Relaxed point defects in SrAg2GeS4 (Ama2)

Each is one defect in a periodic cell, named by the atoms that it adds and removes. Nearby atoms may have rearranged, and its site needn't be the most stable one. Unless it was free, the lattice is the bulk crystal's, which may come from another functional.

S in place of one Sr atom (Ag12Ge6S25Sr5, charge -1, atomic moments summing to 0.7 μB), loosely relaxed in r2SCAN:
48
Lattice="0 10.1218 0 10.2629 0 0 0 5.0609 -10.3791" pbc="T T T"
Sr 5.152 15.147 -10.338
S 9.467 12.013 -9.254
S 4.387 7.914 -9.216
S 0.727 8.443 -9.219
S 5.862 12.271 -9.174
S 7.533 5.488 -8.385
S 2.935 4.703 -8.212
S 7.72 9.089 -8.195
S 2.562 11.174 -8.188
Ag 0.65 6.09 -8.139
Ag 9.301 3.823 -7.651
Ag 6.14 3.893 -7.059
Ge 7.785 7.223 -7.015
Sr 5.163 10.109 -6.995
Ge 2.616 13.016 -6.969
Sr 10.238 10.182 -6.875
Ag 4.286 6.2 -6.824
S 9.774 7.094 -6.05
S 0.68 2.94 -5.879
S 4.391 2.772 -5.627
S 6.057 7.354 -5.578
S 7.654 10.581 -4.969
S 2.557 9.694 -4.888
S 7.588 4.084 -4.804
S 2.643 6.024 -4.801
Sr 10.245 5.024 -3.797
Ag 4.191 11.132 -3.668
Ge 7.642 2.238 -3.623
Ge 2.493 7.848 -3.604
Sr 5.12 5.069 -3.44
Ag 6.266 8.873 -3.4
Ag 9.127 9.257 -3.406
Ag 1.119 11.132 -3.428
S 0.567 7.743 -2.534
S 9.507 2.266 -2.432
S 5.842 2.165 -2.247
S 4.228 7.937 -2.195
S 2.622 4.539 -1.636
S 7.563 5.534 -1.576
S 7.683 9.143 -1.187
S 2.281 0.912 -0.949
Ag 9.187 3.874 -0.475
Ag 0.989 6.253 -0.476
Ag 6.243 3.989 -0.06
Ag 3.846 6.324 -0.097
Ge 7.668 7.221 -0.114
S 0.68 10.15 -0.073
Ge 2.516 3.04 -0.021

S in place of one Sr atom (Ag12Ge6S25Sr5, charge -3, atomic moments summing to 0.7 μB), loosely relaxed in r2SCAN:
48
Lattice="0 10.1218 0 10.2629 0 0 0 5.0609 -10.3791" pbc="T T T"
Sr 5.07 5.166 -10.255
S 9.56 12.149 -9.267
S 0.795 8.206 -9.161
S 5.894 12.287 -9.062
S 4.347 7.929 -9.016
S 2.648 4.508 -8.438
S 7.519 5.457 -8.38
S 7.672 9.089 -8.266
S 2.563 11.068 -8.118
Ag 0.911 6.131 -7.703
Ag 9.286 3.912 -7.507
Ge 7.679 7.233 -7.062
Ag 3.943 6.218 -7.025
Sr 10.207 10.173 -6.952
Ge 2.55 12.962 -6.985
Sr 5.169 10.125 -6.898
Ag 6.174 3.978 -6.835
S 9.626 7.243 -5.997
S 0.644 2.915 -5.862
S 5.915 7.261 -5.701
S 4.326 2.768 -5.63
S 7.748 10.517 -5.034
S 2.547 9.626 -4.913
S 2.664 5.989 -4.781
S 7.632 4.036 -4.717
Sr 10.175 5.255 -3.886
Ag 6.211 9.012 -3.703
Ge 2.566 7.832 -3.569
Ag 9.361 9.192 -3.64
Ag 4.077 11.207 -3.496
Ge 7.901 2.148 -3.357
Sr 5.179 4.995 -3.42
Ag 1.236 11.147 -3.363
S 10.029 2.789 -2.519
S 0.704 7.765 -2.383
S 4.37 7.925 -2.27
S 5.809 2.246 -2.152
S 7.611 5.531 -1.526
S 2.792 4.593 -1.441
S 7.391 9.032 -1.253
S 8.845 10.47 -1.289
S 2.547 0.945 -1.074
Ag 9.229 3.783 -0.359
Ag 1.074 6.129 -0.365
Ag 6.317 3.707 -0.111
Ge 2.591 2.87 -0.033
Ag 4.121 6.133 -0.004
Ge 7.688 7.131 -0.008

S in place of one Ge atom (Ag12Ge5S25Sr6, charge +2), loosely relaxed in r2SCAN:
48
Lattice="0 10.1218 0 10.2629 0 0 0 5.0609 -10.3791" pbc="T T T"
S 5.883 12.356 -9.267
S 9.541 12.397 -9.301
S 0.736 7.969 -9.215
S 4.396 7.955 -9.202
S 2.558 4.639 -8.403
S 7.714 5.55 -8.441
S 7.696 9.114 -8.223
S 2.553 11.065 -8.11
Ag 1.005 6.219 -7.221
Ag 4.085 6.223 -7.182
Ag 6.207 3.985 -7.134
Ag 9.177 3.957 -7.13
Ge 7.707 7.272 -7.007
Sr 5.198 10.137 -6.973
Sr 10.191 10.143 -6.954
Ge 2.558 13.015 -7.016
S 0.725 2.913 -5.764
S 4.401 2.915 -5.768
S 5.872 7.214 -5.728
S 9.538 7.23 -5.717
S 2.581 9.74 -5.04
S 7.701 10.524 -4.972
S 7.688 4.008 -4.778
S 2.566 6.274 -4.692
Ag 1.059 11.261 -3.761
Ag 4.073 11.305 -3.793
Ag 6.148 8.902 -3.662
Ge 7.703 2.141 -3.596
Ag 9.259 8.888 -3.6
Sr 5.17 4.99 -3.526
Sr 10.22 4.981 -3.528
S 2.553 7.891 -3.463
S 5.863 2.138 -2.327
S 9.54 2.132 -2.322
S 4.231 7.85 -2.287
S 0.894 7.774 -2.213
S 7.711 5.485 -1.546
S 2.579 4.662 -1.444
S 7.664 9.089 -1.425
S 2.566 1.017 -1.312
Ag 6.225 3.874 -0.23
Ag 9.175 3.914 -0.203
Ge 7.698 7.252 -0.192
Sr 5.17 0.102 -0.056
Sr 10.205 0.11 -0.084
Ge 2.571 2.858 -0.102
Ag 1.097 6.168 -0.061
Ag 4.071 6.164 -0.079

S in place of one Ge atom (Ag12Ge5S25Sr6, charge +1, atomic moments summing to 0.7 μB), loosely relaxed in r2SCAN:
48
Lattice="0 10.1218 0 10.2629 0 0 0 5.0609 -10.3791" pbc="T T T"
S 5.877 12.35 -9.269
S 9.524 12.363 -9.278
S 4.394 7.944 -9.214
S 0.741 7.952 -9.226
S 2.563 4.692 -8.412
S 7.697 5.577 -8.441
S 7.698 9.139 -8.198
S 2.567 11.161 -8.233
Ag 6.196 4.009 -7.159
Ag 9.183 3.992 -7.157
Ag 1.029 6.248 -7.17
Ag 4.082 6.252 -7.146
Ge 7.701 7.294 -6.996
Sr 5.15 10.172 -6.975
Sr 10.249 10.172 -6.966
Ge 2.565 13.053 -7.047
S 0.729 2.952 -5.797
S 4.403 2.956 -5.797
S 5.87 7.25 -5.709
S 9.531 7.245 -5.709
S 2.58 9.9 -5.195
S 7.701 10.531 -4.975
S 7.699 4.006 -4.771
S 2.562 6.213 -4.619
Ag 1.073 11.228 -3.729
Ag 4.073 11.237 -3.729
Ge 7.704 2.137 -3.594
Ag 6.129 8.919 -3.629
Ag 9.264 8.911 -3.61
Sr 5.171 4.976 -3.524
Sr 10.225 4.974 -3.515
S 2.558 7.857 -3.407
S 5.864 2.129 -2.32
S 9.544 2.124 -2.323
S 0.852 7.757 -2.2
S 4.27 7.774 -2.226
S 2.572 4.554 -1.516
S 7.7 5.485 -1.54
S 7.684 9.083 -1.402
S 2.565 0.94 -1.291
Ag 6.211 3.896 -0.219
Ag 9.175 3.915 -0.198
Ge 7.697 7.243 -0.165
Sr 10.216 0.067 -0.06
Ge 2.572 2.814 -0.121
Ag 1.091 6.12 -0.108
Ag 4.048 6.135 -0.123
Sr 5.169 0.066 -0.047

Ag in place of one S atom (Ag13Ge6S23Sr6, charge +1), loosely relaxed in r2SCAN:
48
Lattice="0 10.1218 0 10.2629 0 0 0 5.0609 -10.3791" pbc="T T T"
Ge 2.303 7.872 -10.281
S 4.32 7.949 -9.175
S 9.427 12.241 -9.214
S 5.774 12.292 -9.223
Ag 0.236 7.944 -8.85
S 7.769 5.487 -8.476
S 2.566 4.552 -8.449
S 8.053 9.043 -8.371
S 2.498 11.071 -8.145
Ag 6.182 3.966 -7.239
Ag 9.17 3.864 -7.066
Ag 4.124 6.237 -7.147
Ge 7.826 7.216 -7.088
Sr 5.174 10.101 -7.074
Ag 1.157 6.004 -7.037
Ge 2.599 12.963 -7.008
Sr 10.215 10.399 -6.686
S 9.708 7.303 -5.898
S 4.459 2.86 -5.793
S 6.015 7.315 -5.812
S 0.811 2.968 -5.667
S 2.589 9.679 -4.968
S 7.679 10.573 -4.951
S 7.727 4.067 -4.754
S 2.621 6.07 -4.769
Ag 4.152 11.199 -3.732
Ge 7.673 2.214 -3.565
Sr 5.125 5.081 -3.564
Ge 2.555 7.942 -3.576
Ag 6.207 8.892 -3.618
Ag 9.186 9.105 -3.569
Sr 0.031 5.083 -3.495
Ag 1.253 11.381 -3.523
S 0.686 7.881 -2.356
S 9.489 2.122 -2.256
S 5.829 2.207 -2.312
S 4.343 7.912 -2.267
S 7.54 5.578 -1.589
S 2.392 4.547 -1.394
S 7.658 9.127 -1.268
S 2.517 1.002 -1.229
Ag 8.798 3.692 -0.438
Ag 5.922 4.035 -0.291
Ag 3.895 6.209 -0.22
Ag 0.842 5.942 -0.095
Ge 7.589 7.244 -0.121
Sr 0.055 9.879 -0.103
Sr 5.092 10.165 -0.095

Ag in place of one S atom (Ag13Ge6S23Sr6, charge -1), relaxed in r2SCAN:
48
Lattice="0 10.1218 0 10.2629 0 0 0 5.0609 -10.3791" pbc="T T T"
S 0.741 7.994 -9.31
S 4.381 7.991 -9.308
S 5.901 12.237 -9.158
S 9.497 12.234 -9.159
S 2.563 4.348 -8.707
S 7.698 5.569 -8.411
S 2.565 11.002 -8.164
S 7.703 9.024 -8.048
Ag 1.116 6.049 -7.598
Ag 4.042 6.036 -7.596
Ag 6.195 3.982 -7.176
Ag 9.215 3.987 -7.187
Ge 2.564 12.931 -7.06
Sr 0.038 9.993 -6.917
Sr 5.091 9.987 -6.929
Ge 7.706 7.15 -6.633
S 0.754 2.926 -5.774
S 4.37 2.941 -5.771
S 10.225 7.128 -5.755
S 5.197 7.129 -5.744
Ag 2.577 6.546 -5.373
S 7.676 10.494 -4.902
S 7.696 4.047 -4.772
S 2.585 9.703 -4.718
Ag 6.061 8.929 -3.753
Ag 9.263 8.964 -3.679
Ge 7.688 2.193 -3.561
Ag 1.01 11.286 -3.649
Ag 4.121 11.318 -3.631
Sr 5.169 5.172 -3.457
Sr 10.237 5.171 -3.482
Ge 2.571 7.823 -3.317
S 9.514 2.237 -2.291
S 5.883 2.265 -2.266
S 0.683 7.998 -2.085
S 4.443 8.002 -2.063
S 2.562 4.628 -1.635
S 7.7 5.573 -1.564
S 2.559 0.96 -1.251
S 7.694 9.102 -1.289
Ge 2.561 2.885 -0.218
Ag 1.092 6.187 -0.157
Ag 9.112 4.037 -0.079
Ag 4.022 6.188 -0.139
Ge 7.7 7.26 -0.078
Sr 5.232 10.164 -0.108
Sr 10.153 10.165 -0.105
Ag 6.311 4.052 -0.004

Ag in place of one S atom (Ag13Ge6S23Sr6, charge -3), loosely relaxed in r2SCAN:
48
Lattice="0 10.1218 0 10.2629 0 0 0 5.0609 -10.3791" pbc="T T T"
Ag 3.847 11.056 -10.249
Ge 7.834 12.12 -10.224
S 0.573 8.233 -9.363
S 0.3 13.062 -9.337
S 4.381 7.846 -9.193
S 5.701 12.365 -9.132
Ag 2.158 4.639 -8.798
S 7.576 5.519 -8.329
S 7.67 9.111 -8.244
S 2.641 10.784 -7.924
Sr 10.057 10.773 -7.499
Ag 9.655 4.243 -7.283
Ag 0.955 6.556 -7.312
Ag 3.723 6.148 -7.152
Ag 6.125 3.839 -7.076
Ge 2.766 12.967 -7.123
Ge 7.627 7.299 -6.967
Sr 5.22 10.184 -6.882
S 0.865 2.85 -5.711
S 5.787 7.287 -5.72
S 9.429 7.312 -5.694
S 4.455 2.713 -5.531
S 7.72 10.617 -5.051
S 7.69 4.068 -4.816
S 2.76 9.58 -4.774
S 2.658 5.986 -4.725
Ag 1.026 11.125 -3.914
Sr 0.033 5.035 -3.756
Ge 7.694 2.209 -3.65
Ag 9.115 9.023 -3.645
Sr 5.133 4.94 -3.482
Ge 2.624 7.796 -3.461
Ag 6.245 8.733 -3.539
Ag 4.232 11.088 -3.502
S 9.592 2.208 -2.467
S 0.671 7.807 -2.438
S 5.987 2.095 -2.2
S 4.352 7.705 -2.066
S 2.637 4.368 -1.605
S 7.458 5.496 -1.616
S 7.676 8.952 -1.283
S 2.455 0.74 -0.922
Ag 9.255 4.184 -0.579
Ag 1.085 6.148 -0.452
Sr 9.817 0.407 -0.122
Ag 6.13 4.048 -0.074
Ge 2.523 2.78 -0.049
Sr 5.232 10.011 -0.043

Ag in place of one S atom (Ag13Ge6S23Sr6, charge -2, atomic moments summing to 0.6 μB), relaxed in r2SCAN:
48
Lattice="0 10.1218 0 10.2629 0 0 0 5.0609 -10.3791" pbc="T T T"
Ge 2.531 7.843 -10.369
Ag 3.872 11.108 -10.306
Ge 7.858 12.084 -10.259
S 0.27 13.105 -9.289
S 0.61 8.149 -9.241
S 5.734 12.344 -9.163
S 4.371 7.84 -9.118
Ag 2.27 4.574 -8.918
S 7.556 5.551 -8.373
S 7.676 9.127 -8.223
S 2.645 10.954 -7.946
Sr 10.057 10.786 -7.458
Ag 9.491 4.203 -7.247
Ag 3.818 6.049 -7.159
Ag 1.033 6.466 -7.224
Ag 6.217 3.766 -7.104
Ge 2.735 13.076 -7.06
Ge 7.607 7.301 -6.975
Sr 5.207 10.2 -6.898
S 0.846 2.946 -5.697
S 9.421 7.23 -5.721
S 5.78 7.289 -5.717
S 4.442 2.785 -5.548
S 7.732 10.617 -5.053
S 7.671 4.054 -4.822
S 2.595 6.001 -4.779
S 2.714 9.62 -4.814
Ag 1 11.164 -3.943
Sr 10.227 5.069 -3.672
Ag 9.162 9.007 -3.731
Ge 7.686 2.202 -3.642
Ag 6.274 8.734 -3.553
Ag 4.229 11.087 -3.567
Sr 5.118 4.97 -3.486
Ge 2.594 7.826 -3.509
S 9.587 2.22 -2.457
S 0.679 7.847 -2.417
S 5.95 2.083 -2.224
S 4.331 7.707 -2.13
S 7.49 5.425 -1.613
S 2.597 4.386 -1.534
S 7.697 8.901 -1.334
S 2.462 0.732 -0.854
Ag 9.263 4.115 -0.469
Ag 1.074 6.191 -0.413
Sr 9.795 0.384 -0.164
Ag 6.14 3.998 -0.057
Sr 5.292 9.998 -0.1

Ag in place of one Sr atom (Ag13Ge6S24Sr5, charge -1), loosely relaxed in r2SCAN:
48
Lattice="0 10.1218 0 10.2629 0 0 0 5.0609 -10.3791" pbc="T T T"
S 4.385 7.935 -9.181
S 0.739 8.093 -9.211
S 9.516 12.12 -9.217
S 5.883 12.297 -9.183
S 2.712 4.592 -8.379
S 7.541 5.526 -8.389
S 7.671 9.102 -8.177
S 2.598 11.128 -8.174
Ag 9.303 3.96 -7.553
Ag 0.955 6.15 -7.544
Ag 6.171 3.92 -7.02
Ag 4.052 6.267 -7.023
Ge 7.661 7.237 -6.994
Sr 0 10.12 -7.042
Ge 2.609 12.997 -6.99
Sr 5.14 10.128 -6.905
S 0.693 2.924 -5.842
S 9.58 7.17 -5.845
S 4.369 2.782 -5.623
S 5.907 7.325 -5.621
S 7.719 10.594 -4.956
S 2.545 9.648 -4.942
S 7.676 4.072 -4.782
S 2.593 6.042 -4.773
Ag 1.008 11.323 -3.857
Ag 9.238 8.906 -3.84
Ge 7.704 2.233 -3.583
Sr 0 5.059 -3.624
Ge 2.557 7.886 -3.574
Sr 5.142 5.069 -3.496
Ag 6.318 9.01 -3.414
Ag 3.922 11.303 -3.428
S 9.55 2.295 -2.34
S 0.711 7.796 -2.331
S 4.348 7.929 -2.252
S 5.925 2.187 -2.244
S 7.654 5.576 -1.55
S 2.616 4.556 -1.529
Ag 0.013 10.108 -1.28
S 2.519 0.952 -1.174
S 7.755 9.18 -1.168
Ag 9.159 3.935 -0.238
Ag 6.207 3.969 -0.157
Ag 1.111 6.194 -0.233
Ag 4.054 6.192 -0.168
Ge 2.552 2.865 -0.074
Ge 7.709 7.261 -0.087
Sr 5.138 0.01 0

Sr in place of one S atom (Ag12Ge6S23Sr7, charge +2), loosely relaxed in r2SCAN:
48
Lattice="0 10.1218 0 10.2629 0 0 0 5.0609 -10.3791" pbc="T T T"
Ge 2.168 7.893 -10.356
S 5.765 12.32 -9.402
S 4.343 8.007 -9.283
S 9.42 12.352 -9.241
S 7.63 5.527 -8.512
S 7.903 9.156 -8.444
S 2.642 4.613 -8.33
S 2.522 11.004 -8.096
Ag 4.679 6.026 -7.555
Ag 6.159 3.726 -7.382
Ge 7.819 7.304 -7.2
Sr 2.288 7.937 -7.184
Sr 5.411 10.294 -7.154
Ag 8.892 3.623 -7.108
Ge 2.662 12.928 -6.967
Sr 9.996 10.52 -6.831
Ag 0.769 5.347 -6.67
S 9.73 7.371 -6.046
S 6.01 7.414 -5.883
S 4.508 2.816 -5.745
S 0.824 2.947 -5.679
S 2.528 9.732 -4.892
S 7.701 10.64 -4.911
S 7.813 4.106 -4.808
S 2.616 6.146 -4.791
Ag 6.156 8.998 -3.692
Sr 5.218 5.186 -3.643
Ag 9.212 9.114 -3.625
Ag 4.078 11.32 -3.634
Ge 7.693 2.301 -3.534
Ge 2.532 7.966 -3.508
Ag 1.143 11.422 -3.533
Sr 0.024 5.131 -3.372
S 5.849 2.343 -2.315
S 0.671 7.935 -2.308
S 4.378 7.944 -2.297
S 9.483 2.229 -2.19
S 7.659 5.607 -1.646
S 2.344 4.593 -1.445
S 2.504 1.02 -1.323
S 7.691 9.208 -1.348
Ag 6.141 4.023 -0.274
Ag 3.976 6.096 -0.335
Sr 5.09 10.22 -0.299
Ag 9.069 3.671 -0.22
Ge 7.63 7.307 -0.248
Sr 0.032 10.018 -0.114
Ag 0.952 6.054 -0.009

Sr in place of one S atom (Ag12Ge6S23Sr7, charge +4), loosely relaxed in r2SCAN:
48
Lattice="0 10.1218 0 10.2629 0 0 0 5.0609 -10.3791" pbc="T T T"
Ag 1.292 11.7 -10.315
S 5.79 12.321 -9.391
S 4.396 7.922 -9.208
S 9.366 12.33 -9.192
S 7.702 5.537 -8.559
S 2.454 4.581 -8.397
S 7.943 9.148 -8.444
S 2.474 10.995 -8.132
Ag 6.202 3.809 -7.417
Ge 7.744 7.298 -7.232
Sr 2.228 8.025 -7.168
Sr 5.457 10.369 -7.182
Ag 8.889 3.569 -7.08
Ag 4.313 5.754 -7.148
Ge 2.568 12.932 -6.995
Sr 9.919 10.582 -6.767
Ag 0.667 5.399 -6.711
S 5.834 7.383 -6.048
S 9.605 7.369 -5.954
S 4.466 2.918 -5.858
S 0.803 2.971 -5.635
S 2.355 9.778 -4.863
S 7.635 10.594 -4.933
S 7.745 4.047 -4.814
S 2.536 6.189 -4.812
Ag 4.141 11.245 -3.958
Ag 6.101 8.951 -3.895
Sr 5.207 5.243 -3.729
Ag 9.015 8.636 -3.673
Ge 7.646 2.228 -3.559
Ge 2.501 8.001 -3.508
Ag 1.217 11.638 -3.505
Sr 10.179 5.115 -3.373
S 5.738 2.201 -2.386
S 4.402 8.034 -2.393
S 9.432 2.168 -2.197
S 0.754 7.844 -2.158
S 7.61 5.54 -1.647
S 2.505 4.727 -1.545
S 7.685 9.089 -1.454
S 2.492 1.008 -1.262
Ge 3.112 2.922 -0.588
Ag 5.931 4.016 -0.512
Ag 4.082 6.304 -0.466
Ag 8.729 3.44 -0.257
Ge 7.65 7.247 -0.249
Sr 5.201 10.099 -0.215
Sr 10.115 10.007 -0.111

Sr in place of one S atom (Ag12Ge6S23Sr7, charge -2), loosely relaxed in r2SCAN:
48
Lattice="0 10.1218 0 10.2629 0 0 0 5.0609 -10.3791" pbc="T T T"
Ge 7.696 12.203 -10.298
Ag 4.179 10.713 -10.185
Ag 1.005 10.66 -10.145
Sr 2.529 13.385 -10.054
S 0.626 8.027 -9.288
S 10.034 12.729 -9.307
S 4.42 7.912 -9.162
S 5.264 12.788 -9.191
S 7.684 5.625 -8.358
S 7.676 9.253 -8.253
S 2.549 10.879 -7.992
Ag 1.152 5.988 -7.505
Ag 9.416 3.997 -7.229
Ag 3.826 6.042 -7.224
Ag 6.018 4 -7.105
Ge 7.694 7.407 -6.992
Ge 2.612 13.219 -7.01
Sr 5.143 10.333 -6.885
Sr 10.201 10.344 -6.919
S 5.838 7.332 -5.771
S 9.57 7.401 -5.8
S 0.77 2.892 -5.599
S 4.363 2.836 -5.508
S 7.648 10.618 -5.018
S 7.701 4.083 -4.929
S 2.619 9.625 -4.899
S 2.606 6.032 -4.741
Ge 7.691 2.262 -3.694
Ag 1.064 11.19 -3.723
Sr 10.219 5.136 -3.65
Ag 6.236 8.855 -3.632
Ag 9.161 8.89 -3.634
Sr 5.193 5.083 -3.53
Ge 2.587 7.871 -3.537
Ag 4.057 11.22 -3.522
S 9.53 2.205 -2.422
S 5.939 2.264 -2.301
S 0.789 7.874 -2.234
S 4.352 7.877 -2.182
S 7.688 5.525 -1.767
S 2.637 4.444 -1.506
S 7.687 9.03 -1.374
S 2.554 0.828 -1.098
Ag 9.173 3.962 -0.499
Ag 6.359 3.931 -0.186
Sr 5.483 0.264 -0.121
Sr 9.873 0.299 -0.134
Ge 2.567 2.771 -0.027

Sr in place of one S atom (Ag12Ge6S23Sr7, charge -4), loosely relaxed in r2SCAN:
48
Lattice="0 10.1218 0 10.2629 0 0 0 5.0609 -10.3791" pbc="T T T"
Ge 7.735 12.289 -10.287
Sr 2.572 13.285 -10.288
Ag 1.019 10.58 -10.077
Ag 4.185 10.606 -10.078
Ge 2.599 7.745 -9.817
S 10.115 12.817 -9.37
S 5.244 12.833 -9.28
S 0.068 8.104 -9.194
S 5.036 8.092 -9.215
S 7.712 5.643 -8.267
S 2.554 10.802 -7.968
S 7.67 9.442 -7.876
Ag 3.865 6.135 -7.45
Ag 1.175 6.217 -7.45
Ag 5.939 4.02 -7.158
Ag 9.472 4.052 -7.243
Ge 2.576 13.137 -7.115
Ge 7.673 7.463 -6.917
Sr 0.017 10.133 -6.795
Sr 5.078 10.16 -6.767
S 5.823 7.278 -5.685
S 9.525 7.315 -5.667
S 0.756 2.832 -5.644
S 4.316 2.793 -5.565
S 7.669 10.642 -4.962
S 7.676 4.109 -4.886
S 2.575 6.04 -4.904
S 2.556 9.628 -4.918
Ge 7.677 2.29 -3.671
Sr 0.07 5.046 -3.61
Ge 2.569 7.821 -3.627
Ag 6.24 8.963 -3.58
Sr 5.044 5.028 -3.528
Ag 9.137 8.943 -3.542
Ag 1.105 11.175 -3.533
Ag 3.949 11.22 -3.415
S 9.533 2.261 -2.414
S 5.881 2.285 -2.349
S 0.789 7.811 -2.316
S 4.365 7.822 -2.324
S 7.74 5.727 -1.877
S 2.611 4.473 -1.432
S 7.695 9.163 -1.311
S 2.582 0.813 -1.015
Ag 9.109 4.111 -0.582
Ag 6.43 4.155 -0.448
Sr 9.902 0.449 -0.056
Sr 5.5 0.42 -0.038

Sr in place of one S atom (Ag12Ge6S23Sr7, charge +3, atomic moments summing to 0.7 μB), loosely relaxed in r2SCAN:
48
Lattice="0 10.1218 0 10.2629 0 0 0 5.0609 -10.3791" pbc="T T T"
Ag 1.043 11.408 -10.342
S 5.748 12.289 -9.407
S 4.395 7.936 -9.242
S 9.329 12.361 -9.187
S 7.685 5.542 -8.589
S 2.51 4.562 -8.389
S 8.012 9.154 -8.44
S 2.479 11.002 -8.123
Ag 6.18 3.813 -7.47
Sr 2.188 8.029 -7.329
Ag 4.357 5.838 -7.198
Ge 7.776 7.285 -7.24
Sr 5.435 10.314 -7.155
Ag 8.865 3.594 -7.044
Ge 2.604 12.924 -6.977
Ag 0.712 5.366 -6.711
Sr 9.952 10.604 -6.721
S 5.913 7.376 -6.005
S 9.656 7.355 -6.011
S 4.509 2.89 -5.852
S 0.841 2.961 -5.601
S 2.572 6.207 -4.888
S 2.426 9.753 -4.941
S 7.628 10.583 -4.942
S 7.735 4.058 -4.809
Ag 4.183 11.215 -3.91
Ag 6.11 8.924 -3.827
Sr 5.166 5.212 -3.656
Ag 9.06 8.784 -3.702
Ge 2.48 7.994 -3.554
Ge 7.615 2.233 -3.542
Sr 10.204 5.107 -3.393
Ag 1.312 11.593 -3.441
S 4.351 7.998 -2.382
S 5.656 2.343 -2.327
S 0.683 7.867 -2.262
S 9.443 2.161 -2.225
S 7.622 5.562 -1.656
S 2.302 4.735 -1.463
S 7.625 9.13 -1.439
S 2.372 0.972 -1.163
Ge 3.411 2.892 -0.914
Ag 3.945 6.271 -0.411
Ag 8.832 3.443 -0.271
Ge 7.61 7.273 -0.267
Sr 5.094 10.111 -0.229
Ag 6.104 4.208 -0.115
Sr 10.098 9.991 -0.132

Sr in place of one S atom (Ag12Ge6S23Sr7, charge -1, atomic moments summing to 0.5 μB), relaxed in r2SCAN:
48
Lattice="0 10.1218 0 10.2629 0 0 0 5.0609 -10.3791" pbc="T T T"
Ge 2.574 7.776 -10.36
Ge 7.715 12.157 -10.312
Ag 4.27 10.643 -10.172
Sr 2.559 13.23 -10.22
Ag 0.938 10.607 -10.11
S 5.323 12.741 -9.252
S 10.056 12.739 -9.315
S 0.68 7.917 -9.174
S 4.404 7.81 -9.088
S 7.674 5.637 -8.381
S 7.673 9.267 -8.253
S 2.561 11.061 -8.007
Ag 6.067 3.966 -7.156
Ag 9.318 3.985 -7.234
Ag 1.127 6.048 -7.214
Ag 3.877 6.132 -7.103
Ge 7.688 7.416 -7.002
Ge 2.58 13.354 -7.045
Sr 5.156 10.4 -6.879
Sr 10.207 10.387 -6.913
S 9.547 7.405 -5.788
S 5.861 7.366 -5.748
S 4.338 2.936 -5.565
S 0.76 2.976 -5.636
S 2.588 9.667 -4.968
S 7.676 10.65 -5.034
S 7.683 4.095 -4.938
S 2.565 6.019 -4.786
Ge 7.694 2.283 -3.692
Ag 1.067 11.241 -3.747
Sr 10.16 5.143 -3.602
Ge 2.572 7.901 -3.619
Ag 6.255 8.928 -3.632
Ag 9.166 8.963 -3.644
Ag 4.041 11.248 -3.597
Sr 5.212 5.106 -3.538
S 9.535 2.219 -2.413
S 5.906 2.247 -2.338
S 0.786 7.877 -2.302
S 4.35 7.87 -2.283
S 7.689 5.424 -1.73
S 2.63 4.443 -1.403
S 7.699 8.982 -1.399
S 2.554 0.787 -1.076
Ag 9.152 3.84 -0.374
Sr 5.5 0.222 -0.166
Sr 9.877 0.259 -0.157
Ag 6.369 3.794 -0.158

Sr in place of one S atom (Ag12Ge6S23Sr7, charge -3, atomic moments summing to 0.6 μB), relaxed in r2SCAN:
48
Lattice="0 10.1218 0 10.2629 0 0 0 5.0609 -10.3791" pbc="T T T"
Ge 7.732 12.277 -10.304
Sr 2.581 13.243 -10.277
Ag 0.961 10.608 -10.082
Ag 4.238 10.625 -10.082
Ge 2.596 7.649 -9.799
S 10.108 12.836 -9.359
S 5.277 12.852 -9.282
S 0.185 8.111 -9.224
S 4.955 8.127 -9.24
S 7.714 5.65 -8.289
S 7.679 9.387 -7.981
S 2.559 10.979 -7.974
Ag 3.884 6.23 -7.339
Ag 1.15 6.29 -7.307
Ag 9.43 4.047 -7.223
Ag 5.975 3.998 -7.138
Ge 2.578 13.238 -7.06
Ge 7.668 7.453 -6.935
Sr 5.106 10.232 -6.809
Sr 10.26 10.213 -6.835
S 5.811 7.289 -5.707
S 9.517 7.329 -5.682
S 0.75 2.87 -5.634
S 4.311 2.818 -5.539
S 7.674 10.605 -4.984
S 7.672 4.079 -4.914
S 2.572 5.979 -4.867
S 2.553 9.607 -4.947
Ge 7.673 2.257 -3.696
Sr 0.016 5.054 -3.61
Ge 2.563 7.81 -3.642
Ag 6.223 8.973 -3.565
Ag 1.085 11.162 -3.601
Sr 5.096 5.022 -3.525
Ag 9.144 8.94 -3.538
Ag 3.94 11.212 -3.439
S 9.526 2.232 -2.437
S 5.889 2.251 -2.364
S 0.793 7.797 -2.32
S 4.355 7.795 -2.336
S 7.738 5.678 -1.875
S 2.594 4.366 -1.28
S 7.697 9.14 -1.326
S 2.592 0.78 -0.991
Ag 9.12 4.084 -0.572
Ag 6.428 4.136 -0.442
Sr 5.533 0.424 -0.051
Sr 9.889 0.433 -0.087

Sr in place of one S atom (Ag12Ge6S23Sr7, charge -5, atomic moments summing to 0.5 μB), loosely relaxed in r2SCAN:
48
Lattice="0 10.1218 0 10.2629 0 0 0 5.0609 -10.3791" pbc="T T T"
Sr 5.538 5.516 -10.368
Ge 7.736 12.27 -10.3
Ag 1.076 10.571 -10.178
Ag 4.116 10.608 -10.162
Sr 2.572 13.39 -10.138
Ge 2.607 7.654 -9.713
S 10.113 12.769 -9.396
S 5.248 12.794 -9.279
S 0.072 8.173 -9.238
S 5.057 8.157 -9.236
S 7.7 5.661 -8.239
S 2.554 10.834 -7.981
S 7.68 9.439 -7.892
Ag 3.888 6.025 -7.56
Ag 1.177 6.102 -7.556
Ag 9.565 4.059 -7.287
Ag 5.865 4.034 -7.148
Ge 2.559 13.121 -7.013
Ge 7.684 7.477 -6.891
Sr 0.022 10.132 -6.825
Sr 5.091 10.177 -6.801
S 0.725 2.73 -5.587
S 5.84 7.343 -5.648
S 9.541 7.359 -5.646
S 4.307 2.715 -5.488
S 2.578 6.039 -4.958
S 7.665 4.114 -4.907
S 2.569 9.597 -4.907
S 7.671 10.65 -4.941
Ge 7.68 2.305 -3.672
Sr 0.095 5.049 -3.64
Ge 2.574 7.788 -3.626
Sr 5.022 5.03 -3.546
Ag 6.236 8.941 -3.544
Ag 9.137 8.917 -3.52
Ag 1.064 11.126 -3.536
Ag 3.91 11.247 -3.343
S 9.524 2.279 -2.397
S 5.908 2.296 -2.325
S 0.816 7.801 -2.288
S 4.34 7.81 -2.285
S 7.747 5.769 -1.93
S 2.614 4.433 -1.544
S 7.695 9.171 -1.289
S 2.586 0.818 -1.009
Ag 9.101 4.203 -0.595
Ag 6.393 4.251 -0.493
Sr 9.873 0.482 -0.028
